Relaxed structures from a DFT study of an adatom of Ti on free-standing monolayer arsenene (buckled honeycomb)

They can include metastable forms and reference structures, such as a clean host or a free molecule. Learned potentials proposed many of the starting structures, and made any amorphous part.

A slab (As72Ti, charge -1, net moment 1 μB), relaxed in r2SCAN+rVV10:
73
Lattice="21.371 0 0 -10.6855 18.5078 0 0 0 17" pbc="T T F"
As 21.006 0.183 6.848
As -1.793 3.179 7.885
As 5.355 9.244 7.929
As 1.752 9.254 7.923
As 3.545 12.357 7.927
As 7.032 18.462 7.892
As 16.005 3.093 8.039
As 0.014 6.14 7.999
As 3.578 6.172 7.977
As -1.817 9.253 8.021
As 7.126 12.314 7.998
As -0.048 12.359 8.001
As 1.763 15.443 8.01
As 5.377 15.417 8.007
As 10.661 0.015 8.123
As 14.23 0.02 8.063
As 12.45 3.086 8.136
As 7.139 6.153 8.077
As 17.775 6.168 8.073
As 8.926 9.247 8.095
As 5.302 3.066 8.236
As 8.893 3.08 8.168
As 10.69 6.165 8.157
As 14.233 6.18 8.151
As 12.46 9.261 8.202
As 15.996 9.261 8.153
As -3.616 12.358 8.169
As -1.829 15.446 8.153
As 7.079 0.01 8.26
As 1.821 2.939 8.307
As 10.676 12.374 8.272
As 14.208 12.36 8.294
As 9.048 15.45 8.327
As -5.408 15.452 8.411
As -8.905 15.513 8.59
As -7.211 18.454 8.573
As 19.775 0.917 8.829
Ti -9.949 18.07 8.87
As 1.794 7.222 9.322
As 5.316 7.233 9.346
As 0.005 10.282 9.334
As 3.549 10.284 9.265
As 5.32 13.337 9.334
As 1.777 13.356 9.331
As 16.044 1.03 9.389
As -0.068 4.1 9.396
As 17.814 4.084 9.389
As -1.759 7.186 9.375
As 7.071 10.274 9.36
As 3.575 16.431 9.37
As 7.097 16.511 9.408
As 8.916 1.032 9.547
As 12.468 1.014 9.48
As 7.115 4.138 9.519
As 10.682 4.109 9.523
As 14.266 4.094 9.475
As 3.549 4.25 9.516
As 8.878 7.203 9.474
As 12.46 7.187 9.542
As 16.038 7.19 9.501
As -3.544 10.261 9.473
As 8.77 13.3 9.544
As -1.766 13.356 9.468
As 0.022 16.443 9.451
As 10.652 10.267 9.553
As 14.246 10.26 9.584
As -3.518 16.467 9.638
As 5.389 1.097 9.718
As -5.337 13.319 9.657
As 12.424 13.288 9.751
As -7.068 16.421 9.963
As 2.018 1.319 10.133
As 10.549 16.094 10.152

A slab (As72Ti, charge -2), relaxed in r2SCAN+rVV10:
73
Lattice="21.371 0 0 -10.6855 18.5078 0 0 0 17" pbc="T T F"
As 10.693 18.143 6.844
As 10.684 0.035 7.818
As -8.822 15.375 7.823
As -1.794 15.407 7.821
As 1.792 15.407 7.816
As 8.823 15.375 7.818
As 7.129 0.032 7.896
As 14.241 0.032 7.889
As -3.587 12.307 7.948
As -0.001 12.282 7.927
As 3.586 12.306 7.942
As -5.365 15.463 7.929
As 5.365 15.463 7.92
As 8.921 3.124 7.992
As 12.451 3.125 7.992
As 7.141 12.31 8.021
As 10.686 12.315 7.994
As 14.231 12.31 8.028
As 7.107 6.173 8.128
As 10.685 6.184 8.118
As 14.262 6.173 8.131
As 1.789 9.195 8.149
As 5.347 9.246 8.094
As 8.897 9.241 8.115
As 12.475 9.242 8.118
As 16.025 9.244 8.099
As 5.287 3.076 8.179
As 16.083 3.077 8.176
As -1.789 9.196 8.152
As 3.429 0.135 8.285
As 17.941 0.135 8.277
As 3.536 6.118 8.266
As 17.834 6.12 8.268
As 0 6.111 8.482
As -1.597 3.028 8.601
As 1.595 3.023 8.602
As 10.685 16.656 8.784
Ti 0.001 0.844 8.909
As 8.934 1.001 9.246
As 12.438 1 9.243
As -1.77 13.39 9.241
As 1.771 13.391 9.236
As 0.001 16.445 9.152
As -3.523 16.465 9.228
As 3.523 16.465 9.22
As -5.332 13.405 9.304
As 5.332 13.405 9.296
As 8.925 13.4 9.33
As 12.445 13.398 9.335
As -7.168 16.41 9.334
As 7.166 16.41 9.326
As 15.908 0.964 9.445
As 7.124 4.088 9.448
As 10.686 4.078 9.403
As 14.246 4.088 9.449
As -3.576 10.332 9.424
As 0.001 10.32 9.43
As 3.577 10.333 9.418
As 10.685 10.315 9.439
As 5.463 0.966 9.453
As 5.349 7.202 9.519
As 8.897 7.192 9.488
As 12.472 7.193 9.49
As 16.02 7.201 9.523
As 7.114 10.302 9.454
As 14.257 10.301 9.459
As 3.708 4.126 9.722
As 17.667 4.122 9.72
As -1.845 7.252 9.664
As 1.845 7.252 9.662
As 0 4.196 10.031
As 19.204 1.08 10.15
As 2.165 1.081 10.156

A slab (As72Ti, charge -2), relaxed in r2SCAN+rVV10:
73
Lattice="21.371 0 0 -10.6855 18.5078 0 0 0 17" pbc="T T F"
As -0.044 0.144 6.822
As 16.042 9.199 7.632
As -3.506 12.335 7.583
As 14.269 12.289 7.578
As -1.728 9.21 7.702
As 12.42 9.249 7.746
As 0.083 12.362 7.735
As -5.284 15.426 7.671
As -1.658 15.455 7.727
As -7.165 18.417 7.713
As 7.076 0.012 7.815
As 1.661 3.042 7.81
As 5.314 3.079 7.803
As 1.826 9.25 7.791
As 8.914 9.251 7.845
As 9.524 15.334 7.786
As 10.675 0.029 7.948
As 8.886 3.08 7.916
As -0.031 6.105 7.9
As 3.525 6.107 7.862
As 17.8 6.115 7.905
As 7.097 6.155 7.869
As 10.656 6.154 7.903
As 14.209 6.154 7.889
As 5.354 9.242 7.851
As 3.634 12.429 7.908
As 7.106 12.364 7.869
As 10.66 12.369 7.879
As -8.891 15.443 8.009
As 1.911 15.483 7.959
As 12.457 3.085 8.052
As 14.242 0.04 8.195
As 15.995 3.153 8.215
As 5.637 15.588 8.311
As 19.513 2.905 8.382
As 17.682 0.155 8.664
As 1.37 0.735 8.701
Ti 9.522 17.763 8.783
As -5.312 13.315 8.94
As -3.549 10.291 8.962
As 14.295 10.283 8.981
As -1.769 13.354 9.019
As 5.233 1.003 9.141
As 16.024 7.263 9.149
As 0.008 10.292 9.087
As 12.608 13.257 9.124
As -3.518 16.391 9.07
As 3.512 4.018 9.193
As 7.056 4.094 9.224
As -1.792 7.245 9.191
As 1.764 7.207 9.195
As 5.302 7.171 9.218
As 8.87 7.214 9.231
As 12.446 7.268 9.197
As 3.577 10.303 9.189
As 7.14 10.288 9.202
As 10.713 10.255 9.198
As 1.778 13.37 9.225
As 8.9 13.444 9.225
As 0.026 16.432 9.237
As -6.91 16.458 9.181
As 8.818 1.008 9.255
As 10.624 4.132 9.321
As 12.361 1.035 9.431
As 0.062 4.106 9.364
As 14.166 4.237 9.424
As 5.421 13.35 9.363
As 17.769 4.268 9.532
As 3.63 16.44 9.497
As 15.792 1.213 9.719
As 10.889 15.897 9.757
As 7.107 16.662 9.995
As 19.284 1.256 10.178

A slab (As72Ti, charge -2), relaxed in r2SCAN+rVV10:
73
Lattice="21.371 0 0 -10.6855 18.5078 0 0 0 17" pbc="T T F"
As 0.08 0.039 6.601
As -1.758 9.234 7.22
As 15.988 9.219 7.221
As -3.558 12.352 7.209
As 0.075 12.372 7.277
As -0.032 6.097 7.42
As 17.774 6.12 7.393
As 1.823 9.234 7.361
As 12.404 9.239 7.45
As 14.196 12.318 7.372
As -5.414 15.42 7.4
As 5.308 15.396 7.403
As -1.769 15.457 7.351
As 7.077 0.008 7.511
As 1.717 3.103 7.476
As 5.314 3.061 7.535
As 3.551 6.114 7.521
As 10.643 6.135 7.549
As 14.214 6.107 7.459
As 5.344 9.24 7.543
As 3.679 12.364 7.485
As 1.87 15.5 7.484
As -7.135 18.435 7.467
As -0.003 18.504 7.542
As 12.458 3.045 7.617
As 8.881 3.065 7.572
As 7.101 6.145 7.573
As 8.872 9.251 7.609
As 14.32 0.042 7.726
As 7.201 12.367 7.717
As 16.092 3.025 7.797
As 10.672 12.409 7.778
As 19.515 2.932 7.938
As 12.303 15.423 7.92
As 1.452 0.83 8.401
As -3.566 10.273 8.532
As -0.014 10.297 8.616
As -1.77 13.336 8.609
As 8.784 15.526 8.617
As 7.16 18.34 8.626
As -1.814 7.244 8.679
As 16.027 7.246 8.688
As 14.295 10.247 8.677
As -5.313 13.304 8.66
As 1.808 13.374 8.739
As 1.721 7.207 8.767
As 12.47 7.193 8.83
As 3.511 10.259 8.83
As -3.579 16.382 8.752
As -0.04 16.405 8.825
Ti 9.836 18.007 8.785
As 5.286 1.004 8.891
As 8.875 0.986 8.903
As 3.522 4.062 8.898
As 7.083 4.08 8.923
As 10.658 4.096 8.942
As 0.027 4.152 8.938
As 5.301 7.181 8.908
As 8.884 7.171 8.939
As 10.703 10.233 8.95
As 5.353 13.484 8.905
As -7.069 16.44 8.921
As 3.675 16.387 8.908
As 12.42 0.99 8.985
As 14.22 4.141 8.963
As 7.077 10.25 8.98
As 12.629 13.239 9.035
As 17.788 4.304 9.057
As 15.865 1.108 9.347
As 8.902 13.172 9.332
As 19.329 1.442 9.879
As 10.924 15.999 9.868
As 7.822 16.84 10.399

A slab (As72Ti, charge -2, net moment 2 μB), relaxed in r2SCAN+rVV10:
73
Lattice="21.371 0 0 -10.6855 18.5078 0 0 0 17" pbc="T T F"
As 21.104 0.204 6.677
As -1.78 3.212 7.823
As 7.014 18.45 7.819
As 15.988 3.115 8.018
As 14.228 0.025 8.104
As 0.034 6.157 8.075
As 17.786 6.18 8.104
As 5.363 9.245 8.079
As -1.815 9.284 8.128
As 1.768 9.255 8.063
As 7.166 12.326 8.133
As -0.046 12.369 8.15
As 3.554 12.352 8.053
As 1.738 15.447 8.125
As 5.37 15.408 8.061
As 12.434 3.09 8.227
As 3.599 6.144 8.159
As 7.145 6.155 8.239
As 14.232 6.201 8.222
As 8.931 9.245 8.222
As 16.018 9.257 8.25
As 10.679 0.017 8.261
As 10.689 6.171 8.286
As 12.464 9.291 8.336
As -3.626 12.396 8.342
As -1.86 15.461 8.347
As 8.874 3.076 8.357
As 9.082 15.468 8.436
As 7.083 0.03 8.496
As 1.841 2.913 8.458
As 5.318 3.037 8.486
As 10.721 12.392 8.453
As 14.21 12.368 8.474
As 19.827 0.895 8.595
As -5.474 15.506 8.657
As -8.988 15.574 8.847
Ti -9.975 18.108 8.821
As 3.4 0.01 8.868
As 16.091 1.047 9.353
As -0.107 4.088 9.422
As 17.828 4.059 9.357
As -1.761 7.184 9.434
As 3.555 10.292 9.406
As 5.338 13.357 9.433
As 3.587 16.447 9.428
As 7.091 16.56 9.411
As 14.288 4.096 9.51
As 1.789 7.213 9.451
As 5.331 7.24 9.506
As 0.013 10.28 9.462
As 7.091 10.284 9.491
As 1.795 13.364 9.457
As 12.51 1.018 9.567
As 8.888 7.216 9.609
As 12.478 7.196 9.644
As 16.064 7.175 9.56
As -3.548 10.26 9.59
As -1.757 13.358 9.636
As 0.032 16.456 9.596
As 8.944 1.03 9.732
As 10.701 4.115 9.653
As 3.531 4.231 9.718
As 7.118 4.151 9.721
As 10.655 10.279 9.696
As 14.268 10.257 9.712
As 8.795 13.345 9.686
As -5.35 13.339 9.845
As -3.539 16.476 9.855
As 5.522 1.139 10.023
As 12.464 13.165 9.995
As -7.149 16.465 10.222
As 1.921 1.323 10.323
As 10.503 16.186 10.301

A slab (As72Ti, charge +2), relaxed in HSE06:
73
Lattice="21.3954 0 0 -10.6977 18.5289 0 0 0 17" pbc="T T F"
As 9.19 15.279 6.408
As -0.114 0.252 7.541
As 10.85 12.238 7.506
As -8.742 15.367 7.502
As -7.109 18.514 7.541
As 5.333 3.104 7.577
As 8.933 3.079 7.587
As 7.112 6.185 7.583
As 10.732 6.177 7.635
As 8.938 9.254 7.554
As 6.856 12.326 7.555
As -3.547 18.5 7.629
As 1.744 3.149 7.711
As 12.523 3.081 7.742
As 3.524 6.203 7.739
As 5.278 9.27 7.724
As -5.328 15.393 7.748
As 0.028 18.496 7.742
As 12.532 9.27 7.753
As -7.067 12.316 7.802
As -0.031 6.2 7.937
As 14.313 6.185 7.861
As 1.749 9.283 7.943
As -1.764 15.394 7.861
As 16.097 3.092 7.965
As 19.569 3.089 8.042
As -3.552 6.173 8.033
As -5.317 9.261 7.963
As -1.785 9.267 8.039
As -3.546 12.328 7.963
As 0.011 12.343 8.038
As 1.805 15.395 7.973
As 3.61 18.502 7.99
As 3.543 12.391 8.054
As 10.526 16.411 8.245
As 8.884 13.558 8.251
Ti 8.023 15.952 8.503
As 7.164 18.351 8.746
As 5.517 15.504 8.751
As 1.807 0.992 8.932
As 5.34 1.04 8.938
As 7.135 4.115 8.939
As 8.902 7.209 8.948
As 7.176 10.293 8.947
As 8.895 1.055 9.009
As 3.601 4.1 9.042
As 10.666 4.122 9.011
As 5.381 7.183 9.049
As 10.649 10.289 9.016
As 12.438 13.408 8.997
As -7.152 16.518 9.008
As 12.431 7.198 9.115
As -3.585 16.519 9.111
As 12.414 1.068 9.176
As 14.212 4.113 9.224
As 1.824 7.181 9.247
As 14.223 10.301 9.234
As -5.375 13.416 9.232
As -0.024 16.519 9.226
As 0.071 4.115 9.265
As 16.012 7.206 9.341
As 3.603 10.235 9.276
As -1.802 13.413 9.344
As 19.889 1.058 9.438
As 17.804 4.13 9.43
As -1.764 7.199 9.398
As -3.584 10.305 9.387
As 0.014 10.281 9.402
As 1.758 13.399 9.44
As 15.894 1.147 9.481
As 5.461 13.132 9.451
As 3.387 16.547 9.487
As 6.849 16.636 10.592

A slab (As72Ti, charge +2), relaxed in HSE06:
73
Lattice="21.3954 0 0 -10.6977 18.5289 0 0 0 17" pbc="T T F"
As -9.491 18.205 6.701
As 8.893 3.097 7.248
As 12.523 3.092 7.376
As 7.074 6.212 7.429
As 10.719 6.212 7.39
As 8.922 15.504 7.39
As -3.648 18.436 7.365
As -0.041 18.486 7.378
As 3.557 18.524 7.444
As 5.214 3.135 7.509
As 8.92 9.283 7.489
As 7.167 12.421 7.525
As 1.793 15.405 7.541
As 5.378 15.47 7.51
As 14.319 6.195 7.606
As 5.323 9.319 7.622
As 3.549 12.347 7.644
As -1.802 15.379 7.638
As 16.127 3.089 7.671
As 12.532 9.288 7.679
As 10.787 12.332 7.679
As 17.953 0.116 7.815
As 3.485 6.213 7.845
As -0.019 12.315 7.807
As -3.485 6.159 7.916
As 1.752 9.24 7.915
As -5.306 9.255 7.876
As -3.585 12.338 7.908
As -8.712 15.199 7.913
As -5.394 15.438 7.897
As -1.767 9.246 7.992
As -7.117 12.34 7.97
As 0.016 6.102 8.245
As -1.58 3.024 8.38
As -7.614 18.478 8.413
As 10.832 16.759 8.453
Ti 0.162 0.885 8.656
As 8.842 1.079 8.67
As 1.728 3.045 8.679
As 7.18 4.098 8.721
As 10.669 4.1 8.675
As 12.421 1.042 8.751
As 5.398 1.051 8.791
As 8.912 7.172 8.784
As 14.212 4.094 8.9
As 12.44 7.146 8.913
As 7.189 10.344 8.901
As 5.389 13.432 8.914
As 8.966 13.492 8.883
As 7.203 16.435 8.909
As 0.017 16.517 8.872
As 3.576 16.506 8.865
As 15.934 0.996 8.967
As 5.443 7.24 8.979
As 10.646 10.235 8.978
As 1.817 13.436 9.037
As -3.497 16.571 8.997
As 3.63 10.346 9.101
As 15.997 7.138 9.165
As 14.242 10.203 9.226
As -1.76 13.433 9.17
As 17.725 4.094 9.278
As 3.834 4.212 9.268
As -3.58 10.296 9.315
As 0.025 10.341 9.303
As 12.395 13.214 9.336
As -5.328 13.396 9.319
As -1.838 7.232 9.433
As 1.873 7.263 9.406
As -7.143 16.275 9.455
As 19.293 0.957 9.718
As -0.034 4.249 9.908
As 2.02 1.147 10.299

A slab (As72Ti, charge +1, net moment 3 μB), relaxed in HSE06:
73
Lattice="21.3954 0 0 -10.6977 18.5289 0 0 0 17" pbc="T T F"
As -1.783 3.088 6.835
As 1.913 3.043 7.362
As 15.92 3.043 7.372
As -3.591 6.309 7.37
As 0.027 6.31 7.365
As -10.593 18.437 7.36
As 7.029 18.438 7.366
As 3.599 6.194 7.589
As 14.234 6.193 7.597
As 8.916 15.402 7.589
As 5.391 3.063 7.708
As 12.443 3.063 7.715
As 7.145 6.168 7.725
As 10.689 6.167 7.728
As -5.346 9.31 7.714
As -1.781 9.343 7.697
As 1.784 9.311 7.711
As 5.35 9.277 7.725
As 8.917 9.263 7.73
As 12.484 9.276 7.727
As 7.121 12.345 7.725
As 10.712 12.345 7.725
As -8.871 15.416 7.707
As 5.309 15.417 7.711
As -7.061 18.488 7.692
As 3.499 18.489 7.699
As 8.917 3.064 7.808
As -7.109 12.363 7.807
As 3.547 12.363 7.807
As -3.556 12.378 7.873
As -0.006 12.379 7.873
As -5.319 15.433 7.87
As -1.781 15.44 7.937
As 1.757 15.433 7.874
As -3.544 18.508 7.871
As -0.017 18.508 7.874
As 19.615 1.137 8.367
As -0.093 4.061 8.367
As 17.929 4.06 8.375
As 1.727 1.061 8.82
As 16.106 1.06 8.829
As -1.78 7.139 8.826
As 3.508 4.114 8.921
As 14.325 4.115 8.931
As 1.754 7.154 8.923
As 16.08 7.155 8.929
As 7.163 16.52 8.923
As 10.672 16.521 8.92
As 5.319 1.048 9.138
As 12.513 1.048 9.145
As 7.116 4.131 9.124
As 10.716 4.131 9.128
As 5.328 7.191 9.051
As 8.916 7.207 9.102
As 12.504 7.192 9.056
As -3.565 10.256 9.143
As 0.004 10.256 9.142
As 3.572 10.27 9.125
As 7.136 10.291 9.101
As 10.697 10.292 9.102
As 14.261 10.271 9.127
As 5.372 13.388 9.125
As 8.917 13.407 9.051
As 12.461 13.389 9.123
As -7.163 16.486 9.137
As 3.601 16.486 9.143
As 8.916 1.047 9.237
As -5.364 13.372 9.236
As 1.801 13.371 9.237
As -1.781 13.365 9.283
As -3.578 16.477 9.281
As 0.015 16.477 9.284
Ti -1.774 3.081 10.165

A slab (As72Ti), relaxed in HSE06:
73
Lattice="21.3954 0 0 -10.6977 18.5289 0 0 0 17" pbc="T T F"
As 9.309 15.223 6.523
As 10.69 12.279 7.416
As -8.856 15.484 7.417
As -0.012 0.31 7.622
As 6.857 12.211 7.621
As 14.247 12.363 7.63
As 3.616 0.038 7.66
As 8.908 9.204 7.66
As 12.472 9.245 7.706
As -5.336 15.459 7.705
As 7.183 0.008 7.808
As 1.812 3.147 7.81
As 5.367 3.109 7.817
As 10.717 6.129 7.809
As -0.001 6.201 7.811
As 3.572 6.174 7.831
As 7.124 6.152 7.817
As 5.313 9.212 7.81
As -1.798 9.273 7.809
As 1.761 9.253 7.811
As 16.032 9.271 7.772
As -3.579 12.362 7.771
As 12.53 3.038 7.945
As 8.947 3.07 7.863
As 19.577 3.137 7.947
As 14.275 6.149 7.858
As 17.815 6.169 7.888
As -0.001 12.369 7.887
As 3.505 12.359 7.945
As -1.753 15.445 7.857
As 0.068 18.512 7.944
As 16.085 3.049 8.025
As 1.836 15.428 8.024
As 3.688 18.459 8.18
As 8.791 13.536 8.363
As 10.504 16.504 8.367
Ti 8.024 15.956 8.498
As 5.542 15.41 8.634
As 7.255 18.376 8.639
As 12.357 13.454 8.824
As 10.659 10.335 8.982
As -7.187 16.484 8.981
As 1.843 1.025 9.063
As 5.349 1.014 9.122
As 8.929 7.215 9.122
As 7.167 10.247 9.062
As -3.599 10.313 9.147
As 14.213 10.346 9.063
As -5.419 13.4 9.063
As 8.927 1.021 9.237
As 3.587 4.13 9.201
As 7.146 4.11 9.202
As 10.712 4.112 9.238
As 0.035 4.171 9.2
As -1.776 7.231 9.194
As 1.777 7.21 9.18
As 5.349 7.183 9.2
As 12.468 7.234 9.152
As 16.026 7.255 9.201
As 3.537 10.238 9.199
As -0.019 10.275 9.194
As -1.836 13.376 9.2
As -3.597 16.468 9.151
As 14.272 4.138 9.302
As 17.836 4.179 9.349
As 1.732 13.346 9.347
As -0.013 16.453 9.302
As 12.497 1.02 9.377
As 19.886 1.171 9.385
As 5.361 13.076 9.383
As 16.054 1.102 9.587
As 3.507 16.428 9.586
As 6.742 16.687 10.477

A slab (As72Ti), relaxed in HSE06:
73
Lattice="21.3954 0 0 -10.6977 18.5289 0 0 0 17" pbc="T T F"
As 10.698 18.179 6.749
As -8.779 15.388 8.034
As 8.777 15.388 8.036
As 10.698 0.007 8.244
As 10.697 12.346 8.197
As 7.163 0.008 8.268
As 14.233 0.008 8.272
As 8.907 3.105 8.31
As 12.489 3.104 8.312
As 10.698 6.195 8.32
As 8.901 9.273 8.317
As 12.494 9.272 8.316
As -7.12 12.354 8.293
As 7.12 12.355 8.298
As -1.781 15.418 8.286
As 1.781 15.418 8.289
As -5.328 15.469 8.273
As 5.328 15.469 8.279
As 5.335 3.068 8.442
As 16.06 3.068 8.445
As 7.12 6.185 8.37
As 14.275 6.185 8.37
As -5.334 9.258 8.402
As 5.334 9.258 8.405
As -3.558 12.338 8.355
As 0.001 12.314 8.388
As 3.558 12.338 8.359
As 3.51 0.118 8.47
As 17.885 0.117 8.473
As -3.546 6.162 8.512
As 3.546 6.162 8.512
As -1.773 9.229 8.497
As 1.773 9.229 8.498
As 0 6.103 8.706
As 10.697 16.783 8.689
Ti 0 0.83 8.814
As -1.705 3.053 8.844
As 1.704 3.053 8.844
As 8.937 1.019 9.633
As 12.458 1.02 9.635
As 10.698 10.339 9.637
As 8.953 13.435 9.56
As 12.444 13.435 9.557
As -7.181 16.443 9.593
As 7.181 16.443 9.597
As -3.546 16.486 9.642
As -0.001 16.482 9.623
As 3.545 16.486 9.647
As 5.451 0.972 9.748
As 7.161 4.125 9.733
As 10.697 4.127 9.671
As 14.234 4.126 9.735
As 8.926 7.225 9.698
As 12.469 7.225 9.698
As 7.149 10.32 9.707
As 14.247 10.321 9.704
As -5.359 13.419 9.661
As -1.784 13.397 9.707
As 1.783 13.397 9.71
As 5.359 13.418 9.666
As 15.945 0.973 9.752
As 5.384 7.212 9.792
As 16.012 7.213 9.791
As -3.583 10.318 9.782
As 0 10.311 9.835
As 3.583 10.318 9.785
As 3.653 4.119 9.915
As 17.743 4.119 9.916
As -1.825 7.223 9.941
As 1.825 7.222 9.942
As 2.069 1.004 10.249
As 19.328 1.005 10.249
As 0 4.162 10.251

A slab (As72Ti, charge -1, net moment 1 μB), relaxed in HSE06:
73
Lattice="21.3954 0 0 -10.6977 18.5289 0 0 0 17" pbc="T T F"
As 10.698 18.134 6.883
As 10.698 0.029 7.848
As -8.845 15.391 7.826
As -1.797 15.428 7.835
As 1.796 15.428 7.836
As 8.844 15.391 7.827
As 7.145 0.025 7.91
As 14.25 0.025 7.91
As -3.579 12.335 7.926
As 0 12.313 7.909
As 3.578 12.335 7.927
As -5.373 15.482 7.923
As 5.373 15.482 7.923
As 8.901 3.118 8.021
As 12.494 3.118 8.021
As 7.142 12.328 7.977
As 10.697 12.331 7.958
As 14.253 12.328 7.976
As 7.123 6.173 8.122
As 10.697 6.188 8.084
As 14.272 6.172 8.122
As -1.784 9.219 8.075
As 1.784 9.219 8.075
As 5.355 9.238 8.059
As 16.04 9.238 8.058
As 8.91 9.252 8.065
As 12.485 9.252 8.064
As 5.31 3.071 8.207
As 16.085 3.071 8.208
As 3.566 6.146 8.213
As 17.829 6.146 8.213
As 3.452 0.12 8.272
As 17.943 0.12 8.272
As 0 6.112 8.326
As -1.735 3.054 8.529
As 1.735 3.055 8.529
As 10.697 16.635 8.833
Ti 0 0.832 8.918
As -1.777 13.396 9.236
As 1.776 13.396 9.237
As -3.536 16.475 9.237
As 0 16.468 9.169
As 3.535 16.475 9.237
As 8.94 0.992 9.273
As 12.455 0.992 9.273
As -5.344 13.412 9.278
As 5.344 13.412 9.279
As 8.922 13.393 9.301
As 12.473 13.393 9.3
As -7.177 16.418 9.332
As 7.177 16.418 9.333
As 10.697 4.1 9.398
As -3.571 10.329 9.369
As 0 10.326 9.374
As 3.571 10.329 9.369
As 7.125 10.314 9.4
As 10.698 10.324 9.388
As 14.27 10.314 9.399
As 5.468 0.946 9.46
As 15.927 0.946 9.461
As 7.159 4.105 9.473
As 14.236 4.105 9.473
As 5.366 7.233 9.493
As 8.92 7.214 9.455
As 12.475 7.214 9.455
As 16.029 7.233 9.493
As -1.813 7.249 9.561
As 1.813 7.249 9.561
As 3.638 4.144 9.678
As 17.757 4.144 9.679
As 0 4.191 9.88
As 2.204 1.137 10.117
As 19.191 1.137 10.117

A slab (As72Ti, charge -2), relaxed in HSE06:
73
Lattice="21.3954 0 0 -10.6977 18.5289 0 0 0 17" pbc="T T F"
As 10.699 18.19 6.875
As 10.697 0.037 7.69
As -1.799 15.424 7.687
As 1.8 15.424 7.688
As 7.13 0.034 7.782
As 14.263 0.033 7.779
As -3.592 12.321 7.826
As 0 12.292 7.8
As 3.593 12.321 7.83
As -8.843 15.407 7.754
As 8.843 15.406 7.756
As -5.381 15.482 7.82
As 5.381 15.48 7.822
As 8.921 3.133 7.892
As 12.474 3.133 7.891
As 7.15 12.321 7.926
As 10.697 12.331 7.907
As 14.245 12.32 7.922
As 7.114 6.178 8.038
As 10.697 6.192 8.019
As 14.281 6.177 8.034
As -1.79 9.201 8.039
As 1.792 9.202 8.041
As 5.355 9.249 7.998
As 16.041 9.248 7.992
As 8.908 9.252 8.023
As 12.486 9.252 8.019
As 5.286 3.077 8.095
As 16.109 3.077 8.091
As 3.422 0.141 8.229
As 17.971 0.139 8.225
As 3.537 6.12 8.177
As 17.859 6.119 8.173
As 0.001 6.114 8.401
As -1.585 3.005 8.542
As 1.587 3.002 8.545
As 10.698 16.643 8.78
Ti -0.001 0.82 8.952
As 0 16.466 9.008
As 8.946 0.996 9.121
As 12.449 0.996 9.12
As -1.773 13.405 9.103
As 1.772 13.406 9.105
As -3.524 16.48 9.098
As 3.524 16.48 9.098
As -5.336 13.419 9.184
As 5.335 13.42 9.187
As 8.927 13.41 9.238
As 12.469 13.41 9.236
As -7.166 16.425 9.25
As 7.166 16.426 9.25
As 10.698 4.082 9.296
As 14.26 4.089 9.347
As -3.577 10.345 9.299
As 0 10.335 9.306
As 3.577 10.345 9.303
As 10.698 10.325 9.34
As 14.276 10.312 9.348
As 5.478 0.962 9.356
As 15.916 0.962 9.352
As 7.136 4.089 9.35
As 5.35 7.212 9.419
As 8.909 7.199 9.388
As 12.487 7.199 9.385
As 16.045 7.212 9.414
As 7.121 10.313 9.353
As 3.698 4.125 9.633
As 17.699 4.123 9.629
As -1.848 7.266 9.561
As 1.848 7.267 9.564
As 0 4.205 9.957
As 2.208 1.096 10.125
As 19.184 1.096 10.121

A slab (As72Ti, charge +2), relaxed in rev-vdW-DF2:
73
Lattice="21.5585 0 0 -10.7793 18.6702 0 0 0 17" pbc="T T F"
As -9.728 18.302 6.737
As 8.98 3.134 7.308
As -3.637 18.588 7.33
As -0.022 18.634 7.415
As 12.619 3.119 7.456
As 5.295 3.162 7.505
As 7.154 6.271 7.499
As 10.805 6.264 7.505
As 8.97 15.587 7.523
As 3.576 18.658 7.491
As 8.996 9.352 7.614
As 7.226 12.51 7.63
As -1.806 15.491 7.611
As 1.815 15.518 7.56
As 5.418 15.58 7.58
As 16.24 3.108 7.712
As 14.418 6.242 7.682
As 5.375 9.391 7.673
As 3.584 12.436 7.678
As 3.528 6.252 7.829
As 12.616 9.354 7.785
As -0.017 12.401 7.792
As 10.854 12.416 7.802
As 18.092 0.092 7.862
As -3.523 6.204 7.92
As -5.358 9.326 7.909
As 1.768 9.304 7.9
As -3.619 12.432 7.89
As -5.449 15.561 7.86
As -1.787 9.316 7.972
As 14.373 12.439 8.008
As -8.81 15.317 7.962
As 0.01 6.143 8.192
As -7.666 18.636 8.327
As -1.602 3.024 8.358
As 1.734 3.055 8.581
As 10.882 16.884 8.605
Ti 0.14 0.872 8.722
As 8.912 1.084 8.73
As 12.519 1.044 8.845
As 5.509 1.064 8.797
As 7.243 4.132 8.802
As 10.756 4.123 8.797
As 8.979 7.22 8.928
As 0.011 16.631 8.91
As 3.588 16.629 8.943
As 16.055 0.998 9.038
As 14.331 4.122 9.002
As 5.47 7.287 9.047
As 7.226 10.414 9.03
As 5.412 13.531 9.018
As 7.233 16.561 9.035
As -3.522 16.699 8.982
As 12.548 7.197 9.051
As 10.732 10.307 9.138
As 1.819 13.53 9.078
As 9.021 13.576 9.052
As 16.135 7.195 9.238
As 3.641 10.414 9.155
As -1.775 13.535 9.176
As 17.871 4.127 9.321
As 3.855 4.224 9.27
As 14.366 10.296 9.318
As -3.598 10.385 9.34
As 0.023 10.411 9.313
As -5.359 13.525 9.338
As -1.84 7.284 9.439
As 1.879 7.299 9.402
As 12.507 13.329 9.442
As -7.186 16.441 9.46
As 19.414 0.983 9.785
As -0.018 4.27 9.877
As 2.09 1.166 10.263
